Relaxed structures from a DFT study of interstitial H at the 90° Shockley partial in Ge (Fd-3m)

They can include metastable forms and reference structures, such as a clean host or a free molecule. Learned potentials proposed many of the starting structures, and made any amorphous part.

The defect in the dipole's cell (Ge576H), relaxed in r2SCAN:
577
Lattice="19.6782 -19.7375 0.0104 21.9969 19.7375 -0.0297 0 0 16.0607" pbc="T T T"
Ge 20.502 -16.866 0.017
Ge 22.784 -16.027 0.014
Ge 15.734 -13.573 0.013
Ge 22.69 -13.567 0.01
Ge 18.052 -12.746 0.015
Ge 24.971 -12.7 0.007
Ge 11.002 -10.279 0.004
Ge 18.02 -10.276 0.009
Ge 24.944 -10.257 0.003
Ge 20.341 -9.457 0.007
Ge 20.373 -6.992 0.007
Ge 27.266 -7 -0.007
Ge 15.732 -6.163 0.001
Ge 22.697 -6.168 0.002
Ge 29.573 -6.201 0.015
Ge 8.615 -6.144 0.007
Ge 29.606 -3.759 0.022
Ge 36.323 -3.779 -0.01
Ge 15.835 -3.692 0.003
Ge 22.804 -3.705 0.004
Ge 3.838 -2.881 0.019
Ge 18.206 -2.882 0.001
Ge 25.135 -2.882 -0.006
Ge 18.521 -0.428 0.009
Ge 38.359 -0.425 -0.003
Ge 1.13 0.404 0.04
Ge 35.52 2.839 0
Ge 7.675 2.915 -0.005
Ge 21.153 2.868 0
Ge 14.36 3.019 0.016
Ge 30.615 3.586 0.036
Ge 23.501 3.697 -0.003
Ge 37.834 3.696 0.003
Ge 16.663 3.764 0.003
Ge 30.647 6.09 0.007
Ge 16.724 6.201 0.006
Ge 23.613 6.159 -0.003
Ge 19.029 7.005 -0.003
Ge 25.954 6.97 -0.001
Ge 25.986 9.44 -0.004
Ge 12.161 9.46 -0.014
Ge 19.052 9.455 -0.001
Ge 14.461 10.26 0.023
Ge 21.358 10.274 -0.011
Ge 28.319 10.257 0.008
Ge 21.323 12.73 -0.012
Ge 28.294 12.736 -0.005
Ge 16.724 13.519 -0.012
Ge 23.627 13.56 -0.013
Ge 23.532 16.021 -0.012
Ge 18.904 16.837 -0.002
Ge 31.912 -2.997 0.148
Ge 3.498 -0.418 0.083
Ge 7.954 0.447 0.072
Ge 14.436 12.695 0.057
Ge 13.927 0.641 0.275
Ge 32.463 -0.658 0.646
Ge 11.607 0.648 1.305
Ge 34.761 -0.639 1.646
Ge 11.044 3 1.842
Ge 12.199 -6.086 1.942
Ge 12.236 -3.58 1.875
Ge 28.803 -0.459 1.949
Ge 24.336 0.401 1.935
Ge 8.718 7.066 1.937
Ge 17.045 -16.91 2.02
Ge 19.33 -16.04 2.026
Ge 19.225 -13.577 2.02
Ge 26.124 -13.53 1.998
Ge 14.505 -12.798 2.017
Ge 21.529 -12.745 2.016
Ge 14.503 -10.301 2.01
Ge 21.498 -10.284 2.011
Ge 28.379 -10.249 1.982
Ge 16.84 -9.468 2.019
Ge 30.694 -9.491 2.001
Ge 9.837 -9.433 2.021
Ge 23.801 -9.447 2.011
Ge 30.688 -7.072 2.009
Ge 16.875 -6.987 2.021
Ge 23.831 -6.994 2.01
Ge 9.844 -6.925 2.01
Ge 19.219 -6.175 2.016
Ge 26.141 -6.175 2.002
Ge 5.039 -3.692 2.035
Ge 19.327 -3.705 2.021
Ge 26.234 -3.721 2.004
Ge 35.237 -3.002 2.032
Ge 21.675 -2.879 2.008
Ge 28.545 -2.919 2.037
Ge 7.361 -2.829 2.043
Ge 14.679 -2.819 1.987
Ge 21.965 -0.422 1.989
Ge 17.492 0.421 2.038
Ge 4.265 2.881 2.015
Ge 17.72 2.879 2.015
Ge 24.659 2.856 1.992
Ge 27.054 3.639 1.986
Ge 34.149 3.609 1.967
Ge 20.042 3.703 2.009
Ge 6.511 3.764 1.98
Ge 13.274 3.897 1.997
Ge 27.131 6.122 1.995
Ge 34.145 6.104 1.964
Ge 20.149 6.162 2.006
Ge 13.301 6.303 2.01
Ge 29.493 6.917 2.036
Ge 15.611 7.036 2.013
Ge 22.47 6.989 2.003
Ge 29.509 9.423 2.013
Ge 15.615 9.465 2.025
Ge 22.504 9.452 2.003
Ge 17.909 10.281 2.006
Ge 24.826 10.275 2.001
Ge 17.872 12.726 2.006
Ge 24.8 12.743 2
Ge 20.165 13.546 1.994
Ge 27.12 13.577 2.002
Ge 20.064 15.99 2
Ge 22.342 16.841 1.99
Ge 21.999 19.302 2.001
Ge 32.975 -6.268 2.103
Ge 15.178 -0.387 2.085
Ge 4.673 0.429 2.089
Ge 39.332 0.355 2.093
Ge 31.711 2.763 2.105
Ge 32.963 -3.84 2.166
Ge 7.088 -0.358 2.196
Ge 31.093 0.344 2.407
Ge 11.743 -0.359 3.608
Ge 34.827 0.597 3.767
H 33.307 1.02 3.813
Ge 11.133 -2.767 3.909
Ge 27.66 0.372 3.93
Ge 9.89 3.853 3.863
Ge 9.874 6.277 3.922
Ge 20.51 -16.871 4.032
Ge 22.788 -16.022 4.032
Ge 15.714 -13.621 4.02
Ge 22.687 -13.569 4.023
Ge 18.034 -12.771 4.022
Ge 24.975 -12.735 4.016
Ge 11.002 -10.298 4.025
Ge 18.015 -10.299 4.02
Ge 24.937 -10.289 4.014
Ge 20.337 -9.472 4.018
Ge 27.231 -9.469 3.997
Ge 13.334 -9.433 4.007
Ge 20.373 -7.006 4.018
Ge 27.234 -7.041 4.008
Ge 13.351 -6.928 3.985
Ge 29.545 -6.305 4.011
Ge 22.693 -6.174 4.015
Ge 8.684 -6.056 4.03
Ge 15.713 -6.135 4.026
Ge 29.57 -3.899 4.025
Ge 15.789 -3.652 4.034
Ge 22.8 -3.714 4.012
Ge 36.418 -3.748 4.037
Ge 8.673 -3.535 4.023
Ge 3.807 -2.892 4.032
Ge 18.183 -2.867 4.029
Ge 25.121 -2.89 4.007
Ge 3.477 -0.428 4.036
Ge 25.347 -0.431 3.981
Ge 37.968 -0.447 3.998
Ge 1.146 0.401 4.014
Ge 20.872 0.412 4.032
Ge 28.165 2.804 4.031
Ge 14.295 2.907 3.981
Ge 21.167 2.869 4.013
Ge 35.445 2.937 3.955
Ge 7.624 3.015 4.014
Ge 37.82 3.635 3.988
Ge 16.607 3.711 4.017
Ge 23.516 3.693 4.001
Ge 16.701 6.166 4.019
Ge 23.625 6.162 4.005
Ge 32.993 6.934 4.006
Ge 19.011 6.983 4.011
Ge 25.97 6.975 4
Ge 12.163 7.074 4.014
Ge 19.041 9.436 4.01
Ge 12.157 9.493 4.02
Ge 26.005 9.456 4.003
Ge 14.471 10.253 4.039
Ge 21.347 10.265 4.011
Ge 28.343 10.292 4.012
Ge 21.312 12.723 4.008
Ge 28.341 12.789 4.005
Ge 16.731 13.54 4.02
Ge 23.616 13.549 4.005
Ge 23.508 16.007 4.001
Ge 18.992 16.904 4.007
Ge 18.501 -0.412 4.086
Ge 14.036 0.445 4.064
Ge 30.61 3.561 4.147
Ge 30.645 6.071 4.078
Ge 14.459 12.677 4.073
Ge 31.796 -2.989 4.185
Ge 8.053 0.626 4.3
Ge 31.214 -0.638 4.736
Ge 10.362 0.638 5.342
Ge 28.899 -0.654 5.751
Ge 34.869 -0.458 5.949
Ge 39.373 0.35 5.882
Ge 10.925 2.98 5.871
Ge 17.024 -16.921 6.035
Ge 19.315 -16.05 6.035
Ge 19.217 -13.586 6.032
Ge 26.123 -13.514 6.038
Ge 14.548 -12.752 6.024
Ge 21.521 -12.755 6.031
Ge 14.525 -10.271 6.011
Ge 21.488 -10.295 6.029
Ge 28.387 -10.258 6
Ge 16.858 -9.455 6.024
Ge 23.791 -9.466 6.021
Ge 30.688 -9.459 6.035
Ge 9.836 -9.441 6.036
Ge 16.89 -6.984 6.021
Ge 23.813 -7.017 6.024
Ge 30.684 -7.036 6.042
Ge 9.844 -6.937 6.034
Ge 19.231 -6.173 6.023
Ge 26.118 -6.212 6.016
Ge 12.193 -6.094 6.009
Ge 26.177 -3.776 6.02
Ge 5.021 -3.713 6.029
Ge 19.342 -3.71 6.023
Ge 12.223 -3.591 5.984
Ge 28.478 -3.031 6.007
Ge 21.688 -2.879 6.021
Ge 35.196 -2.917 5.997
Ge 7.323 -2.824 6.02
Ge 21.985 -0.424 6.033
Ge 24.318 0.417 6.012
Ge 4.27 2.893 6.029
Ge 17.707 2.872 6.027
Ge 24.637 2.871 6.02
Ge 13.234 3.743 5.997
Ge 20.038 3.695 6.017
Ge 27.01 3.679 6.016
Ge 34.289 3.703 6.02
Ge 6.521 3.788 6.043
Ge 13.269 6.189 6.006
Ge 20.146 6.159 6.019
Ge 27.113 6.15 6.019
Ge 34.213 6.166 6.023
Ge 8.733 7.046 5.956
Ge 15.576 6.991 6.027
Ge 22.472 6.978 6.014
Ge 29.467 6.959 6.05
Ge 15.598 9.432 6.043
Ge 22.504 9.442 6.016
Ge 29.499 9.448 6.028
Ge 17.9 10.249 6.019
Ge 24.826 10.261 6.013
Ge 17.876 12.693 6.011
Ge 24.794 12.729 6.01
Ge 20.164 13.542 6.022
Ge 27.113 13.558 6.011
Ge 20.074 15.99 6.008
Ge 22.354 16.843 6.017
Ge 22.057 19.311 6.006
Ge 32.984 -6.256 6.084
Ge 32.969 -3.831 6.134
Ge 14.634 -2.818 6.067
Ge 6.806 -0.386 6.129
Ge 4.502 0.425 6.07
Ge 17.32 0.426 6.095
Ge 31.986 2.781 6.142
Ge 14.895 -0.349 6.203
Ge 32.586 0.366 6.495
Ge 10.231 -0.391 7.62
Ge 27.942 0.34 7.85
Ge 10.855 -2.804 7.916
Ge 36.06 0.393 7.884
Ge 9.892 3.84 7.912
Ge 20.506 -16.865 8.046
Ge 22.787 -16.025 8.046
Ge 15.734 -13.576 8.037
Ge 22.693 -13.565 8.039
Ge 18.051 -12.746 8.04
Ge 24.973 -12.698 8.036
Ge 11.003 -10.287 8.049
Ge 18.019 -10.277 8.038
Ge 24.947 -10.254 8.032
Ge 13.345 -9.459 8.022
Ge 20.341 -9.457 8.036
Ge 27.25 -9.435 8.007
Ge 13.378 -6.97 7.999
Ge 20.373 -6.992 8.037
Ge 27.27 -6.995 8.023
Ge 15.732 -6.164 8.031
Ge 22.697 -6.168 8.032
Ge 29.578 -6.192 8.045
Ge 8.615 -6.144 8.039
Ge 36.33 -3.782 8.001
Ge 8.531 -3.668 8.029
Ge 15.835 -3.693 8.033
Ge 22.804 -3.705 8.034
Ge 18.206 -2.883 8.031
Ge 25.135 -2.881 8.025
Ge 18.522 -0.429 8.039
Ge 25.519 -0.435 7.957
Ge 38.374 -0.428 7.96
Ge 20.855 0.414 8.018
Ge 28.209 2.809 7.985
Ge 35.521 2.827 8.009
Ge 7.675 2.916 8.026
Ge 21.154 2.868 8.03
Ge 14.36 3.018 8.046
Ge 23.501 3.697 8.028
Ge 37.833 3.693 8.012
Ge 16.662 3.764 8.032
Ge 30.647 6.088 8.045
Ge 16.723 6.201 8.035
Ge 23.613 6.159 8.028
Ge 9.867 6.263 7.965
Ge 12.166 7.038 8.008
Ge 19.029 7.006 8.028
Ge 25.955 6.969 8.029
Ge 32.989 6.951 8.025
Ge 25.986 9.439 8.027
Ge 12.162 9.46 8.015
Ge 19.051 9.455 8.031
Ge 21.359 10.272 8.027
Ge 28.318 10.257 8.038
Ge 21.325 12.727 8.027
Ge 28.293 12.736 8.026
Ge 16.727 13.517 8.008
Ge 23.629 13.557 8.022
Ge 23.534 16.018 8.021
Ge 18.91 16.836 8.005
Ge 29.617 -3.747 8.052
Ge 3.84 -2.883 8.056
Ge 3.51 -0.418 8.124
Ge 1.152 0.407 8.071
Ge 7.953 0.447 8.103
Ge 30.62 3.584 8.066
Ge 14.462 10.259 8.05
Ge 14.438 12.694 8.082
Ge 31.93 -2.985 8.183
Ge 13.926 0.64 8.305
Ge 32.464 -0.646 8.75
Ge 11.606 0.648 9.335
Ge 34.804 -0.621 9.725
Ge 12.236 -3.58 9.905
Ge 11.045 3.001 9.872
Ge 17.042 -16.862 10.048
Ge 19.231 -13.565 10.046
Ge 26.125 -13.529 10.029
Ge 14.504 -12.804 10.044
Ge 21.534 -12.739 10.044
Ge 14.501 -10.305 10.038
Ge 21.501 -10.279 10.041
Ge 28.379 -10.249 10.012
Ge 16.839 -9.47 10.047
Ge 30.693 -9.493 10.031
Ge 23.804 -9.444 10.041
Ge 30.687 -7.074 10.037
Ge 23.834 -6.991 10.04
Ge 9.845 -6.924 10.043
Ge 19.219 -6.175 10.046
Ge 26.144 -6.172 10.032
Ge 12.2 -6.086 9.972
Ge 26.238 -3.718 10.034
Ge 35.228 -3.011 10.031
Ge 21.674 -2.879 10.038
Ge 14.68 -2.819 10.017
Ge 28.801 -0.452 9.989
Ge 21.966 -0.423 10.02
Ge 24.338 0.401 9.966
Ge 39.367 0.41 10.015
Ge 4.268 2.883 10.047
Ge 17.72 2.88 10.044
Ge 24.659 2.855 10.023
Ge 34.171 3.525 10.017
Ge 27.053 3.64 10.017
Ge 20.041 3.703 10.039
Ge 6.512 3.766 10.012
Ge 13.274 3.897 10.027
Ge 27.13 6.123 10.026
Ge 34.156 6.05 10.016
Ge 20.148 6.162 10.037
Ge 13.301 6.303 10.04
Ge 15.611 7.036 10.043
Ge 22.469 6.987 10.036
Ge 8.718 7.066 9.968
Ge 22.505 9.449 10.037
Ge 29.508 9.426 10.044
Ge 17.907 10.284 10.037
Ge 24.826 10.274 10.033
Ge 17.867 12.731 10.033
Ge 24.801 12.742 10.033
Ge 20.159 13.553 10.03
Ge 27.121 13.576 10.034
Ge 20.053 16.006 10.019
Ge 22.337 16.842 10.022
Ge 22.022 19.307 10.032
Ge 19.339 -16.025 10.052
Ge 9.837 -9.431 10.056
Ge 16.874 -6.989 10.051
Ge 32.977 -6.28 10.131
Ge 5.041 -3.692 10.068
Ge 19.327 -3.706 10.051
Ge 28.551 -2.915 10.068
Ge 7.361 -2.827 10.075
Ge 15.179 -0.387 10.115
Ge 4.683 0.432 10.125
Ge 17.492 0.421 10.068
Ge 31.707 2.758 10.141
Ge 29.49 6.921 10.067
Ge 15.614 9.464 10.053
Ge 32.963 -3.857 10.191
Ge 7.093 -0.356 10.231
Ge 31.087 0.351 10.468
Ge 11.743 -0.358 11.638
Ge 35.766 0.351 11.84
Ge 11.134 -2.767 11.94
Ge 9.891 3.853 11.893
Ge 15.725 -13.589 12.049
Ge 24.977 -12.733 12.046
Ge 24.938 -10.288 12.044
Ge 20.341 -9.466 12.048
Ge 27.232 -9.468 12.027
Ge 13.335 -9.434 12.037
Ge 20.376 -7.002 12.048
Ge 27.235 -7.04 12.038
Ge 13.352 -6.929 12.015
Ge 29.546 -6.308 12.041
Ge 22.695 -6.171 12.045
Ge 22.801 -3.712 12.042
Ge 25.123 -2.889 12.036
Ge 25.346 -0.431 12.014
Ge 38.182 -0.438 11.974
Ge 1.149 0.416 12.046
Ge 27.66 0.376 11.969
Ge 35.486 2.823 12
Ge 14.296 2.908 12.011
Ge 21.165 2.868 12.043
Ge 7.625 3.015 12.046
Ge 16.607 3.711 12.047
Ge 23.514 3.692 12.031
Ge 37.811 3.679 12.018
Ge 16.701 6.166 12.05
Ge 23.625 6.159 12.036
Ge 9.874 6.276 11.952
Ge 32.998 6.924 12.034
Ge 19.01 6.984 12.042
Ge 25.968 6.975 12.03
Ge 12.162 7.072 12.044
Ge 19.039 9.439 12.041
Ge 26.005 9.455 12.034
Ge 21.344 10.268 12.042
Ge 28.342 10.293 12.042
Ge 21.309 12.727 12.04
Ge 28.342 12.79 12.035
Ge 23.614 13.55 12.036
Ge 23.505 16.009 12.032
Ge 18.908 16.845 12.03
Ge 20.51 -16.857 12.061
Ge 22.791 -16.017 12.062
Ge 22.688 -13.564 12.053
Ge 18.046 -12.758 12.052
Ge 11.006 -10.303 12.054
Ge 18.02 -10.289 12.05
Ge 8.684 -6.051 12.059
Ge 15.714 -6.135 12.056
Ge 29.571 -3.902 12.055
Ge 36.334 -3.763 12.072
Ge 15.789 -3.652 12.065
Ge 8.675 -3.533 12.053
Ge 3.805 -2.891 12.063
Ge 18.183 -2.867 12.059
Ge 3.479 -0.426 12.069
Ge 18.5 -0.413 12.116
Ge 14.037 0.445 12.093
Ge 20.871 0.412 12.062
Ge 28.164 2.809 12.064
Ge 30.643 6.08 12.107
Ge 12.155 9.491 12.05
Ge 14.47 10.244 12.07
Ge 14.453 12.666 12.104
Ge 16.723 13.529 12.053
Ge 31.801 -3.003 12.21
Ge 30.608 3.575 12.176
Ge 8.058 0.627 12.332
Ge 31.224 -0.653 12.753
Ge 10.365 0.639 13.374
Ge 28.907 -0.651 13.783
Ge 10.926 2.981 13.902
Ge 14.526 -10.269 14.043
Ge 28.385 -10.26 14.03
Ge 26.12 -6.21 14.046
Ge 12.194 -6.093 14.038
Ge 26.179 -3.773 14.049
Ge 12.224 -3.59 14.014
Ge 28.481 -3.03 14.037
Ge 7.323 -2.823 14.049
Ge 34.892 -0.44 13.97
Ge 24.314 0.417 14.042
Ge 39.348 0.401 13.993
Ge 24.634 2.87 14.05
Ge 13.236 3.743 14.028
Ge 20.037 3.695 14.047
Ge 27.005 3.682 14.047
Ge 34.312 3.666 14.045
Ge 34.226 6.143 14.038
Ge 13.27 6.189 14.037
Ge 20.145 6.158 14.049
Ge 27.111 6.152 14.049
Ge 8.732 7.045 13.987
Ge 22.471 6.977 14.043
Ge 22.504 9.44 14.044
Ge 24.826 10.261 14.042
Ge 17.87 12.698 14.049
Ge 24.795 12.729 14.04
Ge 20.154 13.555 14.046
Ge 27.113 13.558 14.04
Ge 20.057 16.016 14.048
Ge 22.344 16.847 14.042
Ge 22.04 19.316 14.019
Ge 17.014 -16.871 14.065
Ge 19.319 -16.039 14.068
Ge 19.22 -13.576 14.065
Ge 26.122 -13.514 14.069
Ge 21.525 -12.751 14.062
Ge 14.552 -12.749 14.057
Ge 21.489 -10.291 14.06
Ge 16.859 -9.454 14.055
Ge 23.793 -9.464 14.051
Ge 30.686 -9.462 14.066
Ge 9.835 -9.434 14.058
Ge 16.89 -6.983 14.052
Ge 23.814 -7.015 14.054
Ge 30.682 -7.041 14.073
Ge 9.844 -6.933 14.06
Ge 32.982 -6.265 14.116
Ge 19.231 -6.173 14.054
Ge 5.022 -3.713 14.058
Ge 19.342 -3.709 14.054
Ge 21.688 -2.879 14.051
Ge 35.174 -2.912 14.061
Ge 14.634 -2.817 14.097
Ge 21.982 -0.424 14.063
Ge 4.505 0.427 14.1
Ge 17.32 0.427 14.125
Ge 4.27 2.895 14.059
Ge 17.706 2.872 14.058
Ge 6.521 3.788 14.073
Ge 15.577 6.991 14.059
Ge 29.463 6.963 14.079
Ge 15.597 9.432 14.076
Ge 29.499 9.451 14.057
Ge 17.898 10.252 14.05
Ge 32.956 -3.843 14.169
Ge 6.808 -0.386 14.158
Ge 14.895 -0.348 14.233
Ge 31.986 2.802 14.165
Ge 32.605 0.388 14.45
Ge 10.232 -0.392 15.651
Ge 10.856 -2.805 15.946
Ge 27.936 0.34 15.88
Ge 36.052 0.404 15.938
Ge 9.892 3.84 15.942
Ge 27.247 -9.439 16.038
Ge 13.379 -6.969 16.03
Ge 25.514 -0.436 15.986
Ge 20.854 0.414 16.049
Ge 28.205 2.809 16.011
Ge 9.866 6.263 15.996
Ge 12.166 7.038 16.039
Ge 32.986 6.963 16.028
Ge 13.345 -9.457 16.053
Ge 8.532 -3.668 16.058
